Relaxed structures from a DFT study of these cases:
- Al on Si's site with added H near the interface of nitrided SiO2 on the polar faces of 4H-SiC
- Al on Si's site near the interface of nitrided SiO2 on the polar faces of 4H-SiC

They can include metastable forms and reference structures, such as a clean host or a free molecule. Learned potentials proposed many of the starting structures, and made any amorphous part.

A periodic cell (C83H4N13O62Si122, net moment 1 μB), relaxed in r2SCAN:
284
Lattice="11.0972 0 0 -0.4268 11.089 0 -0.4669 -0.38 26.8402" pbc="T T T"
C 7.975 0.708 0.535
C 2.018 2.067 0.705
C 3.28 7.296 0.691
C 0.202 7.957 0.68
C 10.12 2.947 0.785
C 6.334 6.522 0.752
N 4.996 1.384 0.916
C 1.208 5.07 0.851
N 8.367 8.793 0.881
N 5.397 9.572 0.861
N 2.441 10.257 0.936
N 10.534 10.979 0.888
N 7.086 3.614 0.964
N 4.185 4.291 0.966
N 9.243 5.832 0.999
Si 7.095 10.014 1.248
Si 9.717 1.143 1.295
Si 6.671 1.909 1.343
Si 5.021 7.859 1.277
Si 1.987 8.558 1.327
Si 10.038 9.297 1.288
Si 1.567 0.332 1.351
Si 3.749 2.595 1.355
Si 0.756 3.344 1.41
Si 8.768 4.143 1.422
Si 5.834 4.783 1.431
Si 2.937 5.522 1.42
Si 8.042 7.083 1.399
Si 4.131 10.764 1.355
Si -0.165 6.259 1.459
C 1.566 0.389 3.24
C 9.667 1.142 3.195
C 6.699 1.862 3.235
C 4.988 7.778 3.194
C 1.986 8.504 3.224
C 10.118 9.247 3.202
C 7.121 10.035 3.178
C 4.134 10.739 3.244
C 3.704 2.598 3.251
C 0.737 3.35 3.274
C 8.822 4.096 3.29
C 5.848 4.833 3.297
C 2.875 5.57 3.287
C -0.126 6.298 3.309
C 7.974 7.064 3.274
Si 8.83 10.495 3.837
Si 6.27 0.146 3.873
Si 3.279 0.876 3.881
Si 0.279 1.625 3.854
Si 8.394 2.362 3.88
Si 5.417 3.095 3.893
Si 2.444 3.835 3.904
Si 10.538 4.573 3.913
Si 7.549 5.336 3.916
Si 4.576 6.067 3.9
Si 1.585 6.792 3.903
Si 9.684 7.547 3.9
Si 6.694 8.304 3.855
Si 3.705 9.011 3.86
Si 0.714 9.746 3.863
C 0.263 1.642 5.732
C 8.83 10.489 5.746
C 6.269 0.14 5.775
C 3.275 0.877 5.779
C 8.394 2.361 5.774
C 5.421 3.096 5.783
C 2.438 3.839 5.79
C 10.537 4.586 5.793
C 7.55 5.331 5.798
C 4.575 6.063 5.786
C 1.584 6.796 5.793
C 9.685 7.547 5.788
C 6.694 8.287 5.763
C 3.71 9.004 5.771
C 0.721 9.751 5.764
Si 1.535 0.414 6.324
Si 9.669 1.124 6.379
Si 6.693 1.862 6.413
Si 3.718 2.602 6.405
Si 0.721 3.354 6.394
Si 8.825 4.092 6.4
Si 5.846 4.825 6.417
Si 2.873 5.566 6.414
Si -0.131 6.317 6.408
Si 7.977 7.055 6.414
Si 5 7.779 6.411
Si 2.004 8.521 6.411
Si 10.115 9.268 6.405
Si 7.125 10.001 6.403
Si 4.133 10.731 6.403
C 1.403 0.538 8.169
C 9.651 1.124 8.264
C 6.693 1.861 8.307
C 3.728 2.594 8.287
C 0.718 3.375 8.28
C 8.822 4.095 8.276
C 5.851 4.811 8.309
C 2.888 5.543 8.295
C -0.132 6.322 8.289
C 7.993 7.043 8.31
C 5.022 7.751 8.295
C 2.002 8.449 8.297
C 10.129 9.268 8.303
C 7.148 9.986 8.3
C 4.202 10.73 8.29
H 1.727 10.898 8.462
Si 10.922 -0.085 8.921
Si 7.969 0.628 8.931
Si 4.991 1.359 8.944
Si 2.014 2.136 8.874
Si 10.085 2.848 8.862
Si 7.131 3.586 8.934
Si 4.149 4.314 8.947
Si 1.165 5.112 8.89
Si 9.274 5.806 8.931
Si 6.289 6.532 8.939
Si 8.426 8.769 8.94
Si 3.321 7.256 8.967
Si 0.298 8.028 8.955
Si 5.449 9.464 8.957
Si 2.89 9.793 9.189
C 2.054 2.057 10.737
C 10.095 2.831 10.715
C -0.098 -0.104 10.829
C 7.998 0.626 10.834
C 5.001 1.349 10.845
C 7.147 3.587 10.832
C 1.175 5.098 10.755
C 9.283 5.795 10.837
C 6.289 6.533 10.841
C 8.433 8.771 10.838
C 4.157 4.312 10.86
C 3.295 7.243 10.882
C 0.299 8.012 10.871
C 5.445 9.473 10.866
C 2.464 10.192 10.94
Si 0.74 3.326 11.155
Si 9.72 1.139 11.438
Si 6.711 1.864 11.449
Si 8.874 4.058 11.441
Si 8.002 7.04 11.443
Si 1.603 0.383 11.486
Si 3.713 2.586 11.467
Si 5.876 4.811 11.483
Si 2.856 5.518 11.504
Si -0.11 6.267 11.495
Si 5.003 7.738 11.506
Si 2 8.454 11.541
Si 10.134 9.274 11.482
Si 7.145 9.991 11.471
Si 4.184 10.715 11.518
C 0.749 3.316 12.881
C 9.739 1.162 13.339
C 6.698 1.874 13.321
C 8.012 7.049 13.309
C 3.7 2.597 13.379
C 8.913 4.042 13.362
C 5.916 4.822 13.4
C 2.837 5.486 13.446
C 4.985 7.712 13.431
C 1.983 8.463 13.412
C 10.129 9.305 13.395
C 7.132 10.001 13.361
C 4.163 10.701 13.394
C 1.609 0.403 13.495
C -0.115 6.242 13.455
Si 0.373 1.825 13.904
Si 8.421 2.352 13.933
Si 2.225 3.721 13.903
Si -0.362 4.37 13.908
Si 7.675 5.322 13.932
Si 6.28 0.153 13.974
Si 3.348 0.878 14.025
Si 5.435 3.118 13.999
Si 9.691 7.574 13.967
Si 6.717 8.254 13.986
Si 3.704 8.968 13.959
Si 8.824 10.548 13.96
Si 4.566 5.952 14.066
Si 1.579 6.712 14.109
Si 0.732 9.734 14.088
C 0.744 3.285 15.204
O 7.962 5.445 15.549
H 6.729 8.245 15.468
O 8.409 2.192 15.575
O 3.505 8.927 15.582
O 8.579 10.742 15.598
N 6.324 0.408 15.716
O 3.653 0.964 15.652
O 4.567 5.678 15.708
N 9.517 7.77 15.68
N 5.389 3.099 15.762
N 0.748 9.422 15.838
N 1.642 6.783 15.886
Si 7.948 0.757 16.212
Si 5.074 1.462 16.311
H 0.726 3.258 16.293
Si 2.144 8.427 16.314
Si 8.995 6.315 16.442
Si 5.022 4.491 16.742
O 10.365 5.437 16.718
Si -0.614 8.771 16.714
Si 0.617 6.249 17.198
O 6.133 5.165 17.727
O 0.035 7.679 17.742
O 7.944 0.877 17.791
O 3.918 3.929 17.834
O 8.23 6.77 17.762
O 2.598 8.413 17.843
O 9.76 9.683 17.84
O 4.921 1.52 17.928
Si 6.88 6.348 18.531
O 1.166 5.65 18.625
O 5.96 7.675 18.69
O 0.289 0.644 18.829
Si 4.002 2.592 18.762
O 2.522 1.986 18.975
Si 10.015 10.467 19.226
Si 7.631 0.387 19.29
O 6.038 10.341 19.325
Si 2.476 8.852 19.378
O 2.083 10.42 19.388
Si 1.727 0.737 19.577
Si 5.545 8.837 19.743
O 9.011 -0.243 19.808
O 7.437 5.814 19.944
Si 0.686 6.375 20.038
O 3.957 8.777 20.009
O 7.414 1.736 20.15
O 10.144 6.221 20.125
O 1.44 7.833 20.111
O 4.63 2.825 20.223
O -0.372 9.8 20.562
Si 8.807 5.526 20.759
O 8.928 3.898 20.874
O 6.243 8.445 21.14
O 1.413 0.863 21.177
Si 7.921 2.713 21.351
O 1.192 5.644 21.397
Si 5.127 2.624 21.744
Si 0.208 10.667 21.831
O 6.55 3.385 21.916
O 5.427 1.076 22.144
O 8.572 6.148 22.223
O 7.582 10.436 22.163
O 8.659 1.84 22.504
Si 6.6 9.208 22.503
O 10.52 0.032 22.774
O 3.982 3.127 22.752
O 1.261 9.899 22.796
Si 8.968 0.328 23.004
Si 1.291 5.785 22.999
O 5.293 9.807 23.235
O 2.344 6.928 23.439
Si 5.27 0.238 23.521
Si 7.724 6.618 23.494
O 7.33 8.172 23.459
O 1.828 4.379 23.559
O 6.392 5.711 23.661
O -0.103 6.134 23.728
O 3.71 0.231 23.861
Si 3.183 3.666 24.04
Si 2.031 10.36 24.154
O 8.62 0.012 24.571
O 4.586 7.323 24.69
O 6.134 0.866 24.761
O 4.199 4.683 24.782
Si 5.293 5.867 24.826
O 8.629 6.542 24.811
Si 2.989 7.529 24.785
O 2.572 9.065 24.93
O 1.496 0.134 25.116
O 2.647 2.533 25.064
Si 10.12 6.057 25.089
O -0.061 2.164 25.196
O 8.259 2.371 25.336
O 9.973 4.473 25.449
Si 7.592 0.868 25.503
Si 1.416 1.657 25.67
Si 9.725 2.915 25.807
O 2.522 6.706 26.113
O -0.291 7.152 26.111
O 6.129 5.871 26.203
H 0.789 4.702 26.602

A periodic cell (C83H4N13O62Si122, net moment 1 μB), relaxed in r2SCAN:
284
Lattice="11.0972 0 0 -0.4268 11.089 0 -0.4669 -0.38 26.8402" pbc="T T T"
C 7.976 0.709 0.535
C 2.018 2.065 0.708
C 3.278 7.293 0.691
C 0.201 7.955 0.681
C 10.122 2.948 0.786
C 6.333 6.521 0.75
N 4.996 1.383 0.916
C 1.208 5.065 0.859
N 8.365 8.793 0.877
N 5.393 9.571 0.854
N 2.439 10.255 0.935
N 10.534 10.978 0.888
N 7.087 3.615 0.964
N 4.185 4.29 0.969
N 9.243 5.832 0.999
Si 7.091 10.013 1.241
Si 9.72 1.145 1.296
Si 6.672 1.909 1.343
Si 5.019 7.859 1.274
Si 1.986 8.556 1.327
Si 10.036 9.296 1.286
Si 1.567 0.331 1.353
Si 3.749 2.594 1.357
Si 0.756 3.338 1.419
Si 8.769 4.143 1.423
Si 5.834 4.783 1.431
Si 2.937 5.52 1.423
Si 8.041 7.083 1.397
Si 4.129 10.763 1.353
Si -0.166 6.256 1.461
C 1.568 0.384 3.243
C 9.673 1.148 3.197
C 6.7 1.864 3.235
C 4.986 7.779 3.191
C 1.984 8.502 3.225
C 10.113 9.249 3.201
C 7.112 10.036 3.168
C 4.131 10.739 3.241
C 3.704 2.596 3.254
C 0.737 3.34 3.285
C 8.824 4.097 3.291
C 5.849 4.834 3.297
C 2.875 5.568 3.291
C -0.126 6.294 3.313
C 7.973 7.065 3.272
Si 8.816 10.505 3.817
Si 6.263 0.148 3.868
Si 3.277 0.874 3.886
Si 0.29 1.611 3.877
Si 8.396 2.364 3.88
Si 5.417 3.096 3.894
Si 2.445 3.832 3.908
Si 10.54 4.566 3.918
Si 7.55 5.336 3.917
Si 4.577 6.069 3.9
Si 1.585 6.791 3.905
Si 9.682 7.545 3.897
Si 6.691 8.305 3.852
Si 3.704 9.011 3.858
Si 0.712 9.745 3.864
C 8.799 10.513 5.709
C 6.257 0.148 5.772
C 3.278 0.875 5.782
C 0.289 1.611 5.77
C 8.399 2.367 5.774
C 5.423 3.099 5.784
C 2.441 3.834 5.791
C 10.545 4.575 5.797
C 7.554 5.334 5.799
C 4.579 6.067 5.787
C 1.586 6.792 5.798
C 9.683 7.551 5.788
C 6.688 8.29 5.763
C 3.705 9.007 5.766
C 0.71 9.741 5.765
Si 10.07 9.302 6.34
Si 1.57 0.372 6.393
Si 9.673 1.128 6.379
Si 6.697 1.867 6.409
Si 3.721 2.6 6.408
Si 0.732 3.336 6.406
Si 8.829 4.096 6.405
Si 5.849 4.828 6.418
Si 2.879 5.558 6.41
Si -0.13 6.312 6.404
Si 7.976 7.059 6.413
Si 4.99 7.786 6.416
Si 1.999 8.518 6.411
Si 7.107 10.012 6.391
Si 4.127 10.731 6.409
C 9.938 9.433 8.198
C 1.576 0.356 8.277
C 9.668 1.142 8.263
C 6.699 1.869 8.302
C 3.734 2.592 8.289
C 0.745 3.313 8.289
C 8.828 4.102 8.281
C 5.858 4.819 8.309
C 2.904 5.535 8.284
C -0.13 6.244 8.271
C 7.991 7.052 8.31
C 5.011 7.768 8.31
C 2.071 8.521 8.295
C 7.086 10.013 8.291
C 4.126 10.727 8.31
H -0.412 8.694 8.473
Si -0.139 -0.049 8.921
Si 7.975 0.638 8.927
Si 4.997 1.36 8.937
Si 2.038 2.065 8.888
Si 10.093 2.855 8.866
Si 7.136 3.593 8.934
Si 4.16 4.311 8.944
Si 1.195 5.062 8.901
Si 9.275 5.811 8.939
Si 6.285 6.543 8.944
Si 8.353 8.792 8.927
Si 5.401 9.494 8.944
Si 3.309 7.25 8.966
Si 2.424 10.232 8.957
Si 0.756 7.579 9.181
C 10.094 2.827 10.72
C -0.103 -0.107 10.828
C 7.993 0.627 10.829
C 5 1.355 10.837
C 2.053 2.052 10.754
C 7.148 3.59 10.832
C 1.177 5.075 10.77
C 9.288 5.794 10.846
C 6.291 6.536 10.844
C 8.423 8.771 10.822
C 5.421 9.476 10.85
C 4.16 4.315 10.858
C 3.307 7.258 10.883
C 0.317 7.979 10.929
C 2.43 10.213 10.875
Si 0.74 3.31 11.17
Si 9.714 1.134 11.438
Si 6.707 1.865 11.444
Si 8.874 4.054 11.445
Si 8.004 7.04 11.442
Si 1.597 0.38 11.506
Si 3.713 2.588 11.467
Si 5.876 4.813 11.483
Si 2.86 5.525 11.503
Si -0.108 6.233 11.544
Si 5.008 7.743 11.508
Si 2.025 8.483 11.54
Si 10.13 9.268 11.46
Si 7.128 9.994 11.456
Si 4.149 10.716 11.47
C 0.742 3.311 12.896
C 9.735 1.159 13.339
C 6.694 1.875 13.315
C 8.013 7.05 13.308
C 7.122 10 13.345
C 3.699 2.599 13.38
C 8.912 4.039 13.368
C 5.916 4.823 13.4
C 2.838 5.49 13.445
C 4.987 7.716 13.434
C 1.991 8.475 13.411
C 10.127 9.3 13.383
C 4.148 10.702 13.364
C 1.602 0.403 13.501
C -0.117 6.23 13.482
Si 0.368 1.82 13.915
Si 8.416 2.347 13.932
Si 2.224 3.72 13.906
Si -0.365 4.36 13.93
Si 7.674 5.322 13.934
Si 8.817 10.542 13.949
Si 6.267 0.152 13.954
Si 3.345 0.877 14.017
Si 5.433 3.119 13.997
Si 9.688 7.575 13.97
Si 6.716 8.256 13.984
Si 3.707 8.977 13.96
Si 4.567 5.954 14.067
Si 1.584 6.718 14.11
Si 0.729 9.734 14.085
C 0.745 3.277 15.218
O 7.963 5.449 15.55
H 6.737 8.257 15.466
O 3.648 0.96 15.644
O 8.401 2.181 15.573
O 3.51 8.942 15.585
O 8.567 10.728 15.587
N 6.312 0.401 15.7
O 4.568 5.677 15.709
N 9.514 7.775 15.681
N 5.388 3.096 15.76
N 0.746 9.426 15.835
N 1.649 6.793 15.886
Si 7.935 0.744 16.202
Si 5.068 1.457 16.304
H 0.731 3.25 16.307
Si 2.147 8.439 16.314
Si 8.997 6.319 16.444
Si 5.024 4.489 16.741
O 10.369 5.443 16.714
Si -0.615 8.775 16.714
Si 0.621 6.256 17.196
O 6.135 5.162 17.725
O 0.035 7.684 17.741
O 7.928 0.86 17.781
O 3.921 3.927 17.834
O 8.231 6.77 17.764
O 2.594 8.427 17.844
O 9.759 9.688 17.838
O 4.915 1.513 17.922
Si 6.88 6.346 18.532
O 1.168 5.655 18.622
O 5.959 7.671 18.692
O 0.29 0.645 18.828
Si 4.002 2.588 18.759
O 2.52 1.988 18.974
Si 10.014 10.47 19.226
Si 7.626 0.383 19.287
O 6.034 10.337 19.331
Si 2.474 8.855 19.381
O 2.086 10.424 19.4
Si 1.726 0.74 19.58
Si 5.543 8.832 19.747
O 9.009 -0.238 19.805
O 7.437 5.812 19.945
Si 0.686 6.376 20.037
O 3.955 8.771 20.012
O 7.412 1.736 20.141
O 10.144 6.218 20.123
O 1.436 7.836 20.111
O 4.63 2.816 20.221
O -0.374 9.804 20.563
Si 8.807 5.523 20.759
O 8.928 3.894 20.871
O 6.24 8.439 21.145
O 1.407 0.869 21.179
Si 7.92 2.71 21.346
O 1.193 5.644 21.395
Si 5.127 2.619 21.743
Si 0.206 10.67 21.832
O 6.549 3.383 21.912
O 5.43 1.072 22.145
O 8.573 6.143 22.223
O 7.585 10.43 22.161
O 8.655 1.835 22.498
Si 6.601 9.205 22.505
O 10.52 0.032 22.778
O 3.981 3.123 22.75
O 1.262 9.902 22.794
Si 8.966 0.326 23.002
Si 1.292 5.783 22.998
O 5.298 9.806 23.241
O 2.346 6.925 23.438
Si 5.272 0.237 23.523
Si 7.726 6.614 23.494
O 7.333 8.168 23.46
O 1.828 4.376 23.557
O 6.393 5.708 23.66
O -0.102 6.134 23.728
O 3.712 0.228 23.862
Si 3.183 3.662 24.038
Si 2.032 10.358 24.154
O 8.616 0.011 24.569
O 4.586 7.32 24.691
O 6.133 0.87 24.764
O 4.199 4.68 24.779
Si 5.294 5.864 24.825
O 8.631 6.537 24.811
Si 2.989 7.526 24.785
O 2.57 9.061 24.929
O 1.498 0.132 25.118
O 2.647 2.531 25.064
Si 10.123 6.055 25.089
O -0.06 2.161 25.198
O 8.262 2.372 25.336
O 9.979 4.472 25.45
Si 7.592 0.87 25.504
Si 1.417 1.655 25.673
Si 9.728 2.915 25.809
O 2.521 6.703 26.113
O -0.29 7.15 26.112
O 6.129 5.867 26.202
H 0.787 4.692 26.609

A periodic cell (C83H4N13O62Si122, charge -1), relaxed in r2SCAN:
284
Lattice="11.0972 0 0 -0.4268 11.089 0 -0.4669 -0.38 26.8402" pbc="T T T"
C 7.986 0.702 0.548
C 2.028 2.061 0.712
C 3.287 7.289 0.693
C 0.209 7.948 0.687
C 10.131 2.939 0.8
C 6.343 6.514 0.75
N 5.007 1.38 0.918
C 1.216 5.059 0.866
N 8.371 8.784 0.879
N 5.406 9.565 0.859
N 2.45 10.251 0.933
N 10.543 10.971 0.892
N 7.097 3.608 0.971
N 4.195 4.291 0.964
N 9.253 5.824 1.005
Si 9.731 1.133 1.318
Si 5.031 7.851 1.279
Si 1.995 8.552 1.336
Si 10.042 9.288 1.296
Si 7.101 10.005 1.261
Si 1.577 0.324 1.366
Si 6.68 1.903 1.36
Si 3.761 2.594 1.362
Si 0.765 3.333 1.434
Si 8.778 4.136 1.439
Si 5.843 4.777 1.438
Si 2.945 5.518 1.432
Si 8.05 7.076 1.406
Si 4.139 10.759 1.365
Si -0.156 6.251 1.475
C 1.578 0.379 3.245
C 9.685 1.133 3.216
C 6.71 1.854 3.246
C 3.715 2.599 3.247
C 5.001 7.767 3.183
C 1.993 8.499 3.223
C 10.119 9.237 3.198
C 7.126 10.028 3.186
C 4.142 10.734 3.243
C 0.747 3.333 3.295
C 8.834 4.087 3.302
C 5.858 4.827 3.3
C 2.883 5.568 3.296
C -0.116 6.288 3.321
C 7.982 7.055 3.277
Si 8.835 10.485 3.85
Si 6.27 0.137 3.895
Si 3.289 0.878 3.887
Si 0.304 1.601 3.902
Si 8.408 2.35 3.897
Si 5.427 3.089 3.901
Si 2.456 3.832 3.918
Si 10.551 4.562 3.93
Si 7.558 5.327 3.925
Si 4.585 6.063 3.907
Si 1.595 6.795 3.926
Si 9.691 7.539 3.908
Si 6.7 8.296 3.861
Si 3.719 8.999 3.857
Si 0.714 9.737 3.869
C 3.747 8.97 5.732
C 0.685 9.728 5.739
C 6.255 0.131 5.789
C 3.297 0.914 5.756
C 0.311 1.597 5.787
C 8.412 2.348 5.787
C 5.437 3.095 5.789
C 2.448 3.844 5.799
C 10.553 4.57 5.807
C 7.56 5.322 5.805
C 4.586 6.056 5.794
C 1.596 6.816 5.809
C 9.687 7.533 5.794
C 6.703 8.278 5.77
C 8.827 10.479 5.755
Si 1.629 0.323 6.424
Si 9.7 1.108 6.393
Si 6.7 1.846 6.414
Si 3.728 2.606 6.405
Si 0.739 3.325 6.408
Si 8.837 4.081 6.407
Si 5.854 4.82 6.421
Si 2.87 5.578 6.415
Si -0.113 6.313 6.41
Si 7.983 7.048 6.417
Si 5.001 7.779 6.409
Si 10.111 9.258 6.404
Si 7.115 10.004 6.404
Si 4.066 10.704 6.44
Si 2.031 8.597 6.452
H 2.444 10.215 7.051
C 1.552 0.396 8.312
C 9.683 1.106 8.277
C 6.708 1.867 8.309
C 3.733 2.6 8.293
C 0.736 3.344 8.294
C 8.828 4.089 8.283
C 5.85 4.821 8.313
C 2.882 5.556 8.299
C -0.137 6.307 8.291
C 7.982 7.044 8.314
C 4.993 7.778 8.311
C 10.123 9.26 8.308
C 7.134 9.991 8.304
C 4.183 10.738 8.346
C 1.996 8.466 8.361
Si -0.123 -0.099 8.94
Si 7.984 0.629 8.931
Si 5.005 1.367 8.946
Si 2.029 2.085 8.895
Si 10.095 2.837 8.867
Si 7.133 3.592 8.934
Si 4.144 4.322 8.945
Si 1.164 5.099 8.89
Si 9.269 5.804 8.93
Si 6.272 6.548 8.942
Si 8.418 8.774 8.937
Si 2.431 10.233 8.877
Si 3.287 7.271 8.965
Si 0.292 8.015 8.959
Si 5.429 9.497 8.953
C 10.088 2.837 10.722
C 7.987 0.634 10.837
C 4.993 1.371 10.846
C 2.048 2.075 10.761
C 7.14 3.597 10.835
C 1.166 5.109 10.758
C 9.272 5.801 10.839
C 6.277 6.545 10.845
C 8.415 8.779 10.839
C -0.114 -0.098 10.851
C 4.149 4.329 10.862
C 3.286 7.269 10.877
C 0.276 8.018 10.874
C 5.418 9.481 10.859
C 2.424 10.23 10.854
Si 0.735 3.336 11.159
Si 9.709 1.143 11.441
Si 6.699 1.873 11.446
Si 8.867 4.065 11.44
Si 7.991 7.048 11.44
Si 1.597 0.389 11.492
Si 3.706 2.602 11.469
Si 5.866 4.822 11.48
Si 2.848 5.543 11.494
Si -0.12 6.279 11.492
Si 4.989 7.752 11.5
Si 1.988 8.506 11.483
Si 10.118 9.282 11.482
Si 7.12 9.999 11.459
Si 4.131 10.724 11.456
C 0.734 3.331 12.886
C 9.726 1.173 13.345
C 6.686 1.885 13.32
C 8 7.059 13.311
C 3.69 2.613 13.385
C 8.902 4.052 13.367
C 5.905 4.833 13.402
C 2.826 5.504 13.439
C 4.971 7.724 13.428
C 1.969 8.488 13.381
C 10.113 9.314 13.399
C 7.113 10.011 13.352
C 4.138 10.714 13.36
C 1.593 0.418 13.503
C -0.128 6.253 13.455
Si 0.36 1.839 13.906
Si 8.408 2.361 13.933
Si 2.214 3.737 13.901
Si -0.374 4.384 13.91
Si 7.663 5.332 13.931
Si 3.685 8.986 13.936
Si 6.255 0.16 13.95
Si 3.334 0.888 14.013
Si 5.423 3.128 13.995
Si 9.678 7.585 13.963
Si 6.701 8.266 13.98
Si 8.806 10.556 13.954
Si 4.553 5.966 14.061
Si 1.569 6.736 14.086
Si 0.72 9.748 14.075
C 0.734 3.302 15.208
H 6.718 8.259 15.463
O 3.639 0.969 15.645
O 8.389 2.196 15.578
O 7.951 5.455 15.552
O 3.492 8.946 15.565
O 8.558 10.741 15.595
N 6.303 0.409 15.701
O 4.555 5.684 15.709
N 9.509 7.778 15.681
N 5.379 3.104 15.763
N 0.739 9.434 15.833
N 1.633 6.8 15.873
Si 7.924 0.757 16.199
Si 5.059 1.465 16.299
H 0.718 3.276 16.297
Si 2.136 8.442 16.298
Si 8.987 6.324 16.439
Si 5.013 4.496 16.736
O 10.356 5.448 16.721
Si -0.618 8.779 16.706
Si 0.613 6.262 17.185
O 6.124 5.169 17.726
O 0.031 7.69 17.739
O 7.92 0.871 17.781
O 3.917 3.934 17.84
O 8.225 6.776 17.765
O 2.595 8.426 17.83
O 9.758 9.691 17.838
O 4.908 1.517 17.92
Si 6.875 6.349 18.529
O 1.164 5.661 18.614
O 5.953 7.675 18.697
O 0.279 0.655 18.832
Si 3.998 2.591 18.756
O 2.514 1.993 18.972
Si 10.008 10.473 19.223
Si 7.621 0.387 19.281
O 6.028 10.341 19.33
Si 2.468 8.857 19.364
O 2.074 10.426 19.381
Si 1.72 0.744 19.574
Si 5.535 8.838 19.747
O 9.002 -0.24 19.8
O 7.432 5.812 19.942
Si 0.682 6.38 20.027
O 3.946 8.781 20.005
O 7.408 1.736 20.143
O 10.139 6.218 20.117
O 1.432 7.841 20.102
O 4.626 2.806 20.222
O -0.379 9.811 20.563
Si 8.804 5.522 20.754
O 8.925 3.893 20.866
O 6.229 8.447 21.147
O 1.411 0.87 21.175
Si 7.917 2.71 21.346
O 1.187 5.653 21.39
Si 5.126 2.613 21.743
Si 0.206 10.675 21.832
O 6.545 3.385 21.908
O 5.442 1.07 22.152
O 8.574 6.139 22.22
O 7.592 10.426 22.162
O 8.65 1.835 22.499
Si 6.605 9.204 22.508
O 3.979 3.112 22.749
O 10.521 0.042 22.776
O 1.263 9.906 22.792
Si 8.966 0.327 23.009
Si 1.289 5.781 22.996
O 5.307 9.807 23.251
O 2.341 6.923 23.438
Si 5.281 0.238 23.535
O 1.831 4.371 23.539
Si 7.73 6.607 23.495
O 7.34 8.162 23.453
O 6.396 5.703 23.657
O -0.104 6.122 23.73
O 3.718 0.228 23.858
Si 3.181 3.658 24.036
Si 2.036 10.36 24.154
O 8.616 0.006 24.571
O 4.588 7.314 24.673
O 6.141 0.868 24.773
O 4.2 4.678 24.767
Si 5.296 5.86 24.824
O 8.635 6.529 24.809
Si 2.992 7.522 24.785
O 2.578 9.059 24.918
O 1.503 0.133 25.114
O 2.643 2.53 25.06
Si 10.126 6.045 25.099
O -0.057 2.155 25.203
O 8.271 2.361 25.344
Si 7.599 0.862 25.523
O 9.98 4.462 25.452
Si 1.42 1.651 25.684
Si 9.734 2.906 25.827
O 2.531 6.701 26.111
O -0.287 7.143 26.113
O 6.131 5.862 26.197
H 0.794 4.684 26.616
